Relaxed structures from a DFT study of these cases:
- MoO2Cl2 adsorbed on a full inhibitor layer of methanesulfonic acid (bound by MeSO3H + OH* → CH3SO3* + H2O; 3.6 per nm²), less one molecule per cell, on amorphous Al2O3 with 7.2 OH per nm²
- the reaction O-H* + MoO2Cl2 → O-MoO2Cl* + HCl at a full inhibitor layer of methanesulfonic acid (bound by MeSO3H + OH* → CH3SO3* + H2O; 3.6 per nm²), less one molecule per cell, on amorphous Al2O3 with 7.2 OH per nm²
- the reaction [CH3O3S]* + MoO2Cl2 → Cl* + [CH3O3S]MoO2Cl at a full inhibitor layer of methanesulfonic acid (bound by MeSO3H + OH* → CH3SO3* + H2O; 3.6 per nm²), less one molecule per cell, on amorphous Al2O3 with 7.2 OH per nm²
- the reaction O-H* + MoO2Cl2 → O-MoO2Cl* + HCl at a full inhibitor layer of methanesulfonic acid (bound by MeSO3H + OH* → CH3SO3* + H2O; 3.6 per nm²) on amorphous Al2O3 with 7.2 OH per nm²
- the reaction [CH3O3S]* + MoO2Cl2 → Cl* + [CH3O3S]MoO2Cl at a full inhibitor layer of methanesulfonic acid (bound by MeSO3H + OH* → CH3SO3* + H2O; 3.6 per nm²) on amorphous Al2O3 with 7.2 OH per nm²
- MoO2Cl2 adsorbed on a full inhibitor layer of methanesulfonic acid (bound by MeSO3H + OH* → CH3SO3* + H2O; 3.6 per nm²) on amorphous Al2O3 with 7.2 OH per nm²

They can include metastable forms and reference structures, such as a clean host or a free molecule. Learned potentials proposed many of the starting structures, and made any amorphous part.

A slab (Al36C4ClH21MoO71S4), relaxed in r2SCAN+rVV10 with the first 52 atoms held:
138
Lattice="10.3634 0 0 -0.0736 10.699 0 0 0 30" pbc="T T F"
H 0.559 4.656 6
H 9.607 0.713 6.199
H 5.632 10.403 6.731
O 0.467 5.129 6.829
O 9.748 10.666 6.761
H 9.216 6.821 7.071
O 5.081 10.394 7.52
H 5.85 3.325 7.611
H 1.074 0.032 7.696
O 8.667 6.339 7.703
O 9.895 2.857 7.856
O 7.309 9.059 7.923
O 7.394 1.112 8.008
O 5.21 2.731 8.013
O 2.407 3.369 8.13
Al 9.449 4.684 8.081
Al 1.776 5.05 8.104
O 2.843 6.349 8.106
Al 8.641 10.293 8.097
O 1.708 0.529 8.281
Al 1.059 2.227 8.485
Al 5.694 1.061 8.626
O 7.882 4.029 8.639
O 9.609 8.793 8.656
Al 8.473 2.212 8.85
Al 5.698 9.097 8.78
Al 8.071 7.672 8.858
O 3.776 9.044 9.201
Al 3.864 3.176 9.336
O 0.419 4.942 9.326
O 9.387 0.712 9.424
Al 3.141 7.388 9.432
O 4.031 1.361 9.509
O 6.329 7.542 9.528
Al 2.936 10.63 9.5
O 5.972 10.427 9.972
Al 6.879 4.149 10.114
O 0.801 2.328 10.245
O 5.134 4.168 10.174
Al 10.305 8.272 10.16
O 1.593 7.613 10.329
O 9.011 7.104 10.36
O 7.605 2.534 10.503
O 2.728 4.054 10.619
Al 0.226 0.58 10.739
O 4.096 6.629 10.674
Al 0.954 4.024 10.781
O 1.936 10.629 10.955
O 7.274 5.504 11.122
Al 5.875 6.843 11.183
O 9.971 9.604 11.252
Al 4.009 4.947 11.604
Al 8.89 5.915 11.699
Al 5.888 10.124 11.65
O 10.041 4.531 11.918
Al 8.054 1.854 12.085
Al 2.01 7.254 12.06
O 9.741 1.285 12.219
O 6.38 8.473 12.206
O 6.884 0.606 12.574
O 2.464 5.62 12.556
O 5.216 5.994 12.627
O 4.427 10.555 12.603
O 4.53 3.588 12.732
O 0.336 7.456 12.672
Al 2.568 10.452 12.693
Al 10.123 9.146 12.913
O 2.781 8.534 13.09
O 7.703 3.192 13.161
O 2.342 1.472 13.329
O 8.612 5.948 13.47
O 0.923 10.255 13.548
Al 6.075 3.478 13.739
Al 0.377 1.257 13.753
Al 3.612 2.539 13.796
Al 9.511 4.32 13.824
Al 7.097 8.5 13.899
O 8.841 8.605 13.947
Al 5.599 0.392 14.004
Al 2.18 5.247 14.264
Al 5.117 6.18 14.337
O 0.055 2.881 14.353
Al 9.892 6.969 14.391
O 5.237 2.033 14.454
O 0.502 5.446 14.518
Al 2.615 8.062 14.81
O 6.738 10.043 14.818
O 2.855 3.733 14.857
O 5.979 4.757 14.925
O 3.404 6.467 14.863
O 6.419 7.221 14.852
O 9.466 0.805 15.05
O 4.034 10.52 15.11
O 0.905 7.955 15.208
O 8.55 4.151 15.441
Al 7.492 5.623 15.565
Al 9.238 2.534 15.791
H 2.476 3.567 15.789
Al 8.087 10.662 15.831
O 8.904 6.75 15.917
H 0.706 8.217 16.152
H 8.641 7.563 16.371
O 3.186 8.73 16.362
S 3.894 10.046 16.528
H 1.913 0.463 16.721
O 7.776 1.508 16.69
O 8.591 9.34 16.932
O 2.053 3.765 17.191
O 6.785 5.984 17.238
C 2.826 0.412 17.314
O 10.263 2.633 17.254
O 5.105 9.929 17.257
H 3.307 1.383 17.433
H 10.14 5.394 17.566
O 0.444 8.642 17.643
H 4.526 4.433 17.843
O 7.284 3.788 17.986
S 0.919 3.402 18.056
S 9.64 9.397 18.079
H 2.528 10.694 18.295
S 6.714 5.076 18.427
O 9.952 0.057 18.462
Mo 7.016 1.635 18.498
O 5.357 1.943 18.451
C 0.12 4.908 18.481
C 4.993 4.878 18.719
O 7.08 0.004 18.907
H 4.599 5.875 18.91
H 0.855 5.526 18.994
H 8.702 7.46 19.017
H 9.649 4.674 19.141
O 1.287 2.685 19.233
C 8.907 8.469 19.371
H 4.857 4.235 19.586
O 7.328 5.651 19.585
H 7.995 8.968 19.682
H 9.64 8.452 20.176
Cl 7.925 2.378 20.467

A slab (Al36C4Cl2H22MoO71S4), relaxed in r2SCAN+rVV10 with the first 52 atoms held:
140
Lattice="10.3634 0 0 -0.0736 10.699 0 0 0 30" pbc="T T F"
H 0.559 4.656 6
H 9.607 0.713 6.199
H 5.632 10.403 6.731
O 0.467 5.129 6.829
O 9.748 10.666 6.761
H 9.216 6.821 7.071
O 5.081 10.394 7.52
H 5.85 3.325 7.611
H 1.074 0.032 7.696
O 8.667 6.339 7.703
O 9.895 2.857 7.856
O 7.309 9.059 7.923
O 7.394 1.112 8.008
O 5.21 2.731 8.013
O 2.407 3.369 8.13
Al 9.449 4.684 8.081
Al 1.776 5.05 8.104
O 2.843 6.349 8.106
Al 8.641 10.293 8.097
O 1.708 0.529 8.281
Al 1.059 2.227 8.485
Al 5.694 1.061 8.626
O 7.882 4.029 8.639
O 9.609 8.793 8.656
Al 8.473 2.212 8.85
Al 5.698 9.097 8.78
Al 8.071 7.672 8.858
O 3.776 9.044 9.201
Al 3.864 3.176 9.336
O 0.419 4.942 9.326
O 9.387 0.712 9.424
Al 3.141 7.388 9.432
O 4.031 1.361 9.509
O 6.329 7.542 9.528
Al 2.936 10.63 9.5
O 5.972 10.427 9.972
Al 6.879 4.149 10.114
O 0.801 2.328 10.245
O 5.134 4.168 10.174
Al 10.305 8.272 10.16
O 1.593 7.613 10.329
O 9.011 7.104 10.36
O 7.605 2.534 10.503
O 2.728 4.054 10.619
Al 0.226 0.58 10.739
O 4.096 6.629 10.674
Al 0.954 4.024 10.781
O 1.936 10.629 10.955
O 7.274 5.504 11.122
Al 5.875 6.843 11.183
O 9.971 9.604 11.252
Al 4.009 4.947 11.604
Al 5.897 10.098 11.643
Al 8.888 5.928 11.71
O 10.054 4.552 11.931
Al 8.044 1.851 12.083
Al 2.005 7.264 12.076
O 9.734 1.284 12.204
O 6.393 8.444 12.205
O 6.866 0.606 12.556
O 2.472 5.629 12.565
O 5.217 5.99 12.629
O 4.415 10.535 12.561
O 4.503 3.6 12.747
O 0.337 7.467 12.695
Al 2.565 10.436 12.688
Al 10.109 9.146 12.914
O 2.789 8.524 13.123
O 7.67 3.172 13.164
O 2.326 1.463 13.323
O 8.627 5.979 13.486
O 0.927 10.24 13.537
Al 0.374 1.239 13.73
Al 6.052 3.449 13.748
Al 3.576 2.545 13.791
Al 9.561 4.37 13.835
Al 7.094 8.442 13.913
Al 5.562 0.381 13.957
O 8.84 8.616 13.976
O 0.052 2.877 14.317
Al 2.195 5.27 14.271
Al 5.115 6.159 14.336
O 5.18 2.009 14.439
O 0.525 5.487 14.543
Al 9.887 7.005 14.454
O 6.67 9.99 14.741
O 2.82 3.733 14.876
O 5.96 4.728 14.936
O 3.412 6.477 14.893
O 6.409 7.179 14.894
Al 2.641 8.09 14.862
O 9.445 0.755 14.969
O 4.02 10.468 15.064
O 0.923 7.987 15.28
O 8.58 4.165 15.418
Al 7.486 5.589 15.593
Al 8.056 0.007 15.703
Al 9.165 2.499 15.651
H 2.346 3.505 15.74
O 8.851 6.756 15.926
H 0.678 8.561 16.053
O 7.585 1.655 16.199
O 3.239 8.76 16.438
S 3.959 10.084 16.517
H 2.011 0.563 16.763
H 6.983 2.092 16.829
H 8.984 7.08 16.835
H 4.17 4.926 17.089
O 8.268 9.658 17.087
O 10.075 2.362 17.203
O 1.823 3.582 17.163
O 5.202 10.04 17.202
C 2.958 0.52 17.297
H 3.474 1.481 17.311
O 6.94 5.582 17.344
O 0.325 9.596 17.305
H 9.907 5.112 17.653
O 6.276 3.285 17.903
S 0.721 3.135 18.022
S 9.437 9.277 17.981
C 4.489 5.151 18.104
H 2.788 0.176 18.316
S 6.173 4.682 18.261
H 4.408 6.213 18.328
O 9.292 7.893 18.367
C 10.228 4.572 18.543
H 3.92 4.553 18.814
H 9.475 0.639 19.075
O 1.124 2.347 19.148
H 9.376 4.268 19.148
H 0.539 5.176 19.146
C 9.271 10.304 19.388
Cl 6.096 7.93 19.523
O 6.584 4.949 19.637
H 8.286 10.121 19.813
H 10.049 10.019 20.094
O 8.774 5.908 20.822
Mo 7.268 6.623 21.068
O 6.403 5.726 22.189
Cl 7.867 8.454 22.286

A slab (Al36C3ClH19O66S3), relaxed in r2SCAN+rVV10 with the first 52 atoms held:
128
Lattice="10.3634 0 0 -0.0736 10.699 0 0 0 30" pbc="T T F"
H 0.559 4.656 6
H 9.607 0.713 6.199
H 5.632 10.403 6.731
O 0.467 5.129 6.829
O 9.748 10.666 6.761
H 9.216 6.821 7.071
O 5.081 10.394 7.52
H 5.85 3.325 7.611
H 1.074 0.032 7.696
O 8.667 6.339 7.703
O 9.895 2.857 7.856
O 7.309 9.059 7.923
O 7.394 1.112 8.008
O 5.21 2.731 8.013
O 2.407 3.369 8.13
Al 9.449 4.684 8.081
Al 1.776 5.05 8.104
O 2.843 6.349 8.106
Al 8.641 10.293 8.097
O 1.708 0.529 8.281
Al 1.059 2.227 8.485
Al 5.694 1.061 8.626
O 7.882 4.029 8.639
O 9.609 8.793 8.656
Al 8.473 2.212 8.85
Al 5.698 9.097 8.78
Al 8.071 7.672 8.858
O 3.776 9.044 9.201
Al 3.864 3.176 9.336
O 0.419 4.942 9.326
O 9.387 0.712 9.424
Al 3.141 7.388 9.432
O 4.031 1.361 9.509
O 6.329 7.542 9.528
Al 2.936 10.63 9.5
O 5.972 10.427 9.972
Al 6.879 4.149 10.114
O 0.801 2.328 10.245
O 5.134 4.168 10.174
Al 10.305 8.272 10.16
O 1.593 7.613 10.329
O 9.011 7.104 10.36
O 7.605 2.534 10.503
O 2.728 4.054 10.619
Al 0.226 0.58 10.739
O 4.096 6.629 10.674
Al 0.954 4.024 10.781
O 1.936 10.629 10.955
O 7.274 5.504 11.122
Al 5.875 6.843 11.183
O 9.971 9.604 11.252
Al 4.009 4.947 11.604
Al 5.9 10.117 11.644
Al 8.893 5.926 11.703
O 10.039 4.527 11.915
Al 8.063 1.872 12.079
Al 1.982 7.246 12.074
O 9.743 1.279 12.219
O 6.411 8.472 12.175
O 6.862 0.654 12.533
O 2.436 5.604 12.555
O 5.216 5.979 12.639
O 4.43 10.545 12.596
O 4.521 3.599 12.738
O 0.311 7.444 12.688
Al 2.578 10.413 12.687
Al 10.092 9.12 12.919
O 2.774 8.507 13.117
O 7.722 3.219 13.162
O 2.363 1.439 13.345
O 8.606 5.948 13.46
O 0.929 10.217 13.522
Al 0.428 1.228 13.721
Al 6.082 3.542 13.715
Al 3.615 2.541 13.8
Al 9.488 4.312 13.8
Al 7.032 8.497 13.918
Al 5.605 0.439 13.963
O 8.809 8.595 13.994
O 0.086 2.865 14.298
Al 2.136 5.23 14.261
Al 5.089 6.232 14.357
O 5.257 2.08 14.452
Al 9.79 6.952 14.458
O 0.463 5.45 14.563
O 6.752 10.105 14.732
Al 2.591 8.032 14.844
O 2.829 3.719 14.865
O 6.039 4.825 14.933
O 3.338 6.427 14.884
O 6.063 7.504 14.897
O 9.571 0.735 15.048
O 4.1 10.568 15.129
O 0.858 7.936 15.281
O 8.625 4.044 15.467
Al 9.335 2.453 15.722
Al 8.08 10.678 15.711
H 2.5 3.513 15.797
Al 7.493 5.29 15.911
O 8.672 6.67 15.937
H 0.652 8.522 16.049
O 7.771 1.598 16.382
O 3.207 8.776 16.354
S 3.984 10.054 16.525
H 2.059 0.553 16.805
H 8.799 7.063 16.82
H 7.052 1.991 16.879
O 8.325 9.575 17.066
O 10.292 2.427 17.244
O 2.149 3.426 17.277
H 0.063 5.248 17.288
O 5.2 9.912 17.25
C 2.989 0.453 17.362
O 0.373 9.527 17.382
H 3.503 1.407 17.452
Cl 6.826 5.068 17.934
S 9.46 9.219 18.007
S 0.927 3.221 18.058
H 2.782 0.037 18.346
C 0.199 4.805 18.274
O 9.283 7.849 18.423
H 9.604 4.697 18.779
H 0.888 5.399 18.871
H 9.483 0.621 19.036
O 1.123 2.576 19.322
C 9.252 10.297 19.378
H 8.248 10.151 19.77
H 10.001 10.031 20.12

A molecule (CClH3MoO5S), relaxed in r2SCAN+rVV10:
12
CClH3MoO5S
C -1.716 -0.562 -0.756
S 0.004 -0.954 -0.766
O 0.633 0.502 -0.499
O 0.323 -1.749 0.381
O 0.396 -1.351 -2.075
H -1.981 -0.164 0.221
H -2.243 -1.497 -0.94
H -1.915 0.151 -1.551
Mo 1.416 1.124 1.135
O 2.727 0.199 1.61
O 0.286 1.042 2.371
Cl 2.07 3.259 0.871

A molecule (CClH3MoO5S), relaxed in r2SCAN+rVV10:
12
CClH3MoO5S
C -1.684 -0.923 -0.114
S -0.265 -0.359 -0.988
O -0.142 1.125 -0.687
O 0.941 -0.871 -0.255
O -0.377 -0.691 -2.362
H -1.591 -0.642 0.933
H -1.726 -2.004 -0.229
H -2.555 -0.458 -0.57
Mo 1.447 1.05 0.691
O 0.607 1.186 2.137
O 1.952 2.59 0.256
Cl 3.392 -0.003 1.187

A slab (Al36C3Cl2H20MoO69S3), relaxed in r2SCAN+rVV10 with the first 52 atoms held:
134
Lattice="10.3634 0 0 -0.0736 10.699 0 0 0 27.5" pbc="T T F"
H 0.559 4.656 6
H 9.607 0.713 6.199
H 5.632 10.403 6.731
O 0.467 5.129 6.829
O 9.748 10.666 6.761
H 9.216 6.821 7.071
O 5.081 10.394 7.52
H 5.85 3.325 7.611
H 1.074 0.032 7.696
O 8.667 6.339 7.703
O 9.895 2.857 7.856
O 7.309 9.059 7.923
O 7.394 1.112 8.008
O 5.21 2.731 8.013
O 2.407 3.369 8.13
Al 9.449 4.684 8.081
Al 1.776 5.05 8.104
O 2.843 6.349 8.106
Al 8.641 10.293 8.097
O 1.708 0.529 8.281
Al 1.059 2.227 8.485
Al 5.694 1.061 8.626
O 7.882 4.029 8.639
O 9.609 8.793 8.656
Al 8.473 2.212 8.85
Al 5.698 9.097 8.78
Al 8.071 7.672 8.858
O 3.776 9.044 9.201
Al 3.864 3.176 9.336
O 0.419 4.942 9.326
O 9.387 0.712 9.424
Al 3.141 7.388 9.432
O 4.031 1.361 9.509
O 6.329 7.542 9.528
Al 2.936 10.63 9.5
O 5.972 10.427 9.972
Al 6.879 4.149 10.114
O 0.801 2.328 10.245
O 5.134 4.168 10.174
Al 10.305 8.272 10.16
O 1.593 7.613 10.329
O 9.011 7.104 10.36
O 7.605 2.534 10.503
O 2.728 4.054 10.619
Al 0.226 0.58 10.739
O 4.096 6.629 10.674
Al 0.954 4.024 10.781
O 1.936 10.629 10.955
O 7.274 5.504 11.122
Al 5.875 6.843 11.183
O 9.971 9.604 11.252
Al 4.009 4.947 11.604
Al 5.896 10.102 11.64
Al 8.881 5.939 11.729
O 10.077 4.583 11.961
Al 8.015 1.813 12.094
Al 2 7.272 12.069
O 9.727 1.293 12.204
O 6.39 8.445 12.213
O 4.391 10.539 12.501
O 6.876 0.539 12.602
O 2.478 5.638 12.561
O 5.234 5.972 12.607
O 0.323 7.486 12.708
Al 2.549 10.426 12.684
O 4.512 3.575 12.759
Al 10.109 9.179 12.91
O 2.784 8.545 13.012
O 7.618 3.085 13.209
O 2.295 1.487 13.29
O 8.666 6.001 13.537
O 0.911 10.269 13.539
Al 0.385 1.266 13.724
Al 3.525 2.566 13.781
Al 6.017 3.358 13.79
Al 9.692 4.431 13.861
Al 7.105 8.486 13.902
Al 5.38 0.251 14.001
O 8.846 8.692 14.002
O 0.097 2.905 14.335
Al 2.289 5.381 14.291
Al 5.176 6.148 14.306
O 5.06 1.902 14.486
Al 10.001 7.085 14.471
O 0.611 5.552 14.586
O 3.516 6.595 14.808
O 6.484 7.169 14.849
Al 2.876 8.325 14.828
O 6.57 9.972 14.822
O 2.855 3.81 14.875
O 6.026 4.719 14.896
O 3.746 10.015 14.919
O 9.406 0.817 14.953
O 1.102 8.094 15.238
O 8.649 4.218 15.398
Al 7.589 5.663 15.422
Al 8.019 0.053 15.646
Al 9.148 2.539 15.619
H 2.399 3.365 15.66
H 3.592 10.413 15.787
O 8.948 6.818 15.916
H 0.82 8.666 15.989
O 7.531 1.71 16.175
H 6.803 2.125 16.652
O 3.376 8.206 16.724
O 1.96 2.376 16.76
H 9.063 7.109 16.835
H 0.693 4.952 16.895
O 8.273 9.77 17.082
O 6.992 5.681 17.24
O 0.346 9.716 17.242
O 9.941 2.463 17.263
O 5.55 3.727 17.666
O 4.618 5.972 17.727
S 0.97 2.776 17.763
C 1.006 4.54 17.857
S 5.832 5.104 17.95
S 9.476 9.395 17.935
H 2.024 4.835 18.11
O 5.774 8.339 18.227
Mo 4.136 8.006 18.274
O 9.329 8.021 18.361
H 0.316 4.855 18.638
H 9.469 0.772 19.011
O 1.158 2.224 19.071
Cl 3.42 9.986 19.144
C 9.341 10.436 19.341
C 6.274 5.262 19.646
H 7.149 4.631 19.794
H 8.396 10.211 19.831
H 6.518 6.302 19.854
H 10.186 10.211 19.989
Cl 3.212 6.899 20.083
H 5.437 4.916 20.248

A slab (Al36C3Cl2H20MoO69S3), relaxed in r2SCAN+rVV10 with the first 52 atoms held:
134
Lattice="10.3634 0 0 -0.0736 10.699 0 0 0 27.5" pbc="T T F"
H 0.559 4.656 6
H 9.607 0.713 6.199
H 5.632 10.403 6.731
O 0.467 5.129 6.829
O 9.748 10.666 6.761
H 9.216 6.821 7.071
O 5.081 10.394 7.52
H 5.85 3.325 7.611
H 1.074 0.032 7.696
O 8.667 6.339 7.703
O 9.895 2.857 7.856
O 7.309 9.059 7.923
O 7.394 1.112 8.008
O 5.21 2.731 8.013
O 2.407 3.369 8.13
Al 9.449 4.684 8.081
Al 1.776 5.05 8.104
O 2.843 6.349 8.106
Al 8.641 10.293 8.097
O 1.708 0.529 8.281
Al 1.059 2.227 8.485
Al 5.694 1.061 8.626
O 7.882 4.029 8.639
O 9.609 8.793 8.656
Al 8.473 2.212 8.85
Al 5.698 9.097 8.78
Al 8.071 7.672 8.858
O 3.776 9.044 9.201
Al 3.864 3.176 9.336
O 0.419 4.942 9.326
O 9.387 0.712 9.424
Al 3.141 7.388 9.432
O 4.031 1.361 9.509
O 6.329 7.542 9.528
Al 2.936 10.63 9.5
O 5.972 10.427 9.972
Al 6.879 4.149 10.114
O 0.801 2.328 10.245
O 5.134 4.168 10.174
Al 10.305 8.272 10.16
O 1.593 7.613 10.329
O 9.011 7.104 10.36
O 7.605 2.534 10.503
O 2.728 4.054 10.619
Al 0.226 0.58 10.739
O 4.096 6.629 10.674
Al 0.954 4.024 10.781
O 1.936 10.629 10.955
O 7.274 5.504 11.122
Al 5.875 6.843 11.183
O 9.971 9.604 11.252
Al 4.009 4.947 11.604
Al 5.912 10.113 11.649
Al 8.879 5.938 11.732
O 10.068 4.568 11.963
Al 8.028 1.81 12.091
Al 1.985 7.284 12.062
O 9.748 1.304 12.212
O 6.385 8.44 12.212
O 2.464 5.656 12.528
O 4.396 10.52 12.51
O 6.908 0.538 12.591
O 5.232 5.967 12.606
O 0.301 7.479 12.705
Al 2.546 10.405 12.688
O 4.505 3.579 12.777
Al 10.084 9.172 12.911
O 2.779 8.528 13.026
O 2.292 1.461 13.246
O 7.633 3.093 13.204
O 8.643 5.978 13.543
O 0.902 10.24 13.547
Al 0.399 1.232 13.736
Al 3.503 2.549 13.769
Al 6.02 3.336 13.783
Al 9.667 4.406 13.853
Al 7.082 8.477 13.903
O 8.823 8.684 14.006
Al 5.288 0.218 14.056
Al 2.265 5.406 14.248
Al 5.173 6.132 14.305
O 0.168 2.899 14.369
O 5.039 1.897 14.491
Al 9.984 7.069 14.474
O 0.586 5.538 14.561
O 2.588 3.736 14.734
H 1.651 3.345 14.811
O 3.506 6.565 14.806
Al 2.855 8.319 14.849
O 6.523 9.965 14.815
O 9.366 0.823 14.916
O 6.019 4.697 14.893
O 6.474 7.154 14.853
O 3.639 10.069 14.913
O 1.089 8.067 15.249
O 8.657 4.17 15.398
Al 7.592 5.631 15.41
Al 7.987 0.047 15.626
Al 9.179 2.508 15.667
H 3.282 10.586 15.656
O 8.935 6.79 15.913
H 0.792 8.594 16.03
O 7.558 1.695 16.239
O 1.867 1.48 16.318
H 6.828 2.118 16.706
O 3.414 8.2 16.702
H 9.042 7.035 16.847
H 1.483 4.378 16.939
O 8.191 9.705 17.028
O 10.121 2.341 17.21
O 7.022 5.611 17.228
O 0.241 9.543 17.309
S 1.236 2.086 17.487
C 1.874 3.723 17.715
H 2.961 3.676 17.676
O 5.566 3.676 17.685
O 4.644 5.92 17.664
S 5.85 5.063 17.937
S 9.329 9.293 17.95
Mo 4.105 7.932 18.278
O 5.743 8.268 18.312
O 9.101 7.939 18.399
O 1.382 1.395 18.735
H 1.534 4.061 18.691
H 9.317 0.695 18.976
Cl 3.35 9.824 19.256
C 9.158 10.369 19.327
C 6.279 5.263 19.631
H 7.135 4.614 19.806
H 6.554 6.302 19.803
H 8.188 10.167 19.777
Cl 3.105 6.7 19.966
H 9.972 10.147 20.013
H 5.429 4.963 20.238

A slab (Al36C3H20O67S3), relaxed in r2SCAN+rVV10 with the first 52 atoms held:
129
Lattice="10.3634 0 0 -0.0736 10.699 0 0 0 27.5" pbc="T T F"
H 0.559 4.656 6
H 9.607 0.713 6.199
H 5.632 10.403 6.731
O 0.467 5.129 6.829
O 9.748 10.666 6.761
H 9.216 6.821 7.071
O 5.081 10.394 7.52
H 5.85 3.325 7.611
H 1.074 0.032 7.696
O 8.667 6.339 7.703
O 9.895 2.857 7.856
O 7.309 9.059 7.923
O 7.394 1.112 8.008
O 5.21 2.731 8.013
O 2.407 3.369 8.13
Al 9.449 4.684 8.081
Al 1.776 5.05 8.104
O 2.843 6.349 8.106
Al 8.641 10.293 8.097
O 1.708 0.529 8.281
Al 1.059 2.227 8.485
Al 5.694 1.061 8.626
O 7.882 4.029 8.639
O 9.609 8.793 8.656
Al 8.473 2.212 8.85
Al 5.698 9.097 8.78
Al 8.071 7.672 8.858
O 3.776 9.044 9.201
Al 3.864 3.176 9.336
O 0.419 4.942 9.326
O 9.387 0.712 9.424
Al 3.141 7.388 9.432
O 4.031 1.361 9.509
O 6.329 7.542 9.528
Al 2.936 10.63 9.5
O 5.972 10.427 9.972
Al 6.879 4.149 10.114
O 0.801 2.328 10.245
O 5.134 4.168 10.174
Al 10.305 8.272 10.16
O 1.593 7.613 10.329
O 9.011 7.104 10.36
O 7.605 2.534 10.503
O 2.728 4.054 10.619
Al 0.226 0.58 10.739
O 4.096 6.629 10.674
Al 0.954 4.024 10.781
O 1.936 10.629 10.955
O 7.274 5.504 11.122
Al 5.875 6.843 11.183
O 9.971 9.604 11.252
Al 4.009 4.947 11.604
Al 5.898 10.075 11.638
Al 8.884 5.936 11.725
O 10.076 4.576 11.948
Al 1.99 7.245 12.044
Al 8.052 1.843 12.083
O 9.746 1.292 12.208
O 6.41 8.443 12.22
O 6.904 0.556 12.556
O 2.489 5.636 12.584
O 5.218 6 12.636
O 4.437 10.538 12.601
O 4.522 3.576 12.74
O 0.34 7.485 12.713
Al 2.569 10.445 12.678
O 2.786 8.556 12.914
Al 10.121 9.171 12.912
O 7.617 3.102 13.189
O 2.323 1.484 13.302
O 8.681 6.014 13.509
O 0.935 10.259 13.535
Al 0.406 1.264 13.737
Al 3.551 2.572 13.79
Al 6.028 3.42 13.779
Al 5.617 0.391 13.912
Al 9.672 4.438 13.865
Al 7.116 8.47 13.931
O 8.861 8.677 14.007
O 0.093 2.91 14.319
Al 2.283 5.384 14.323
Al 5.156 6.187 14.353
O 5.107 1.942 14.477
Al 9.957 7.065 14.478
O 0.6 5.551 14.591
Al 2.756 8.309 14.678
O 6.627 10.006 14.807
O 2.881 3.82 14.873
O 6.003 4.74 14.908
O 3.471 6.656 14.861
O 6.482 7.18 14.895
O 9.45 0.801 14.959
O 3.604 9.764 15.161
O 1.07 8.07 15.27
O 8.635 4.211 15.386
Al 9.171 2.54 15.632
Al 7.537 5.624 15.568
Al 8.066 0.06 15.688
H 2.458 3.364 15.678
O 8.918 6.797 15.944
H 0.795 8.718 15.964
H 3.4 10.199 15.995
O 7.577 1.707 16.175
H 6.932 2.179 16.746
O 1.999 2.349 16.707
H 0.747 4.941 16.917
H 9.085 7.077 16.858
O 8.29 9.735 17.098
O 0.365 9.761 17.219
O 9.995 2.478 17.256
O 6.959 5.532 17.311
O 4.545 5.18 17.524
S 1.037 2.757 17.738
O 6.086 3.277 17.732
C 1.117 4.517 17.852
S 5.849 4.7 17.914
S 9.519 9.405 17.94
H 2.157 4.792 18.032
O 9.421 8.032 18.375
H 0.479 4.829 18.676
H 9.447 0.793 18.984
O 1.238 2.177 19.031
C 9.37 10.462 19.332
C 6.058 5.031 19.637
H 5.916 6.097 19.799
H 8.444 10.208 19.844
H 7.059 4.724 19.931
H 10.235 10.286 19.968
H 5.306 4.455 20.171
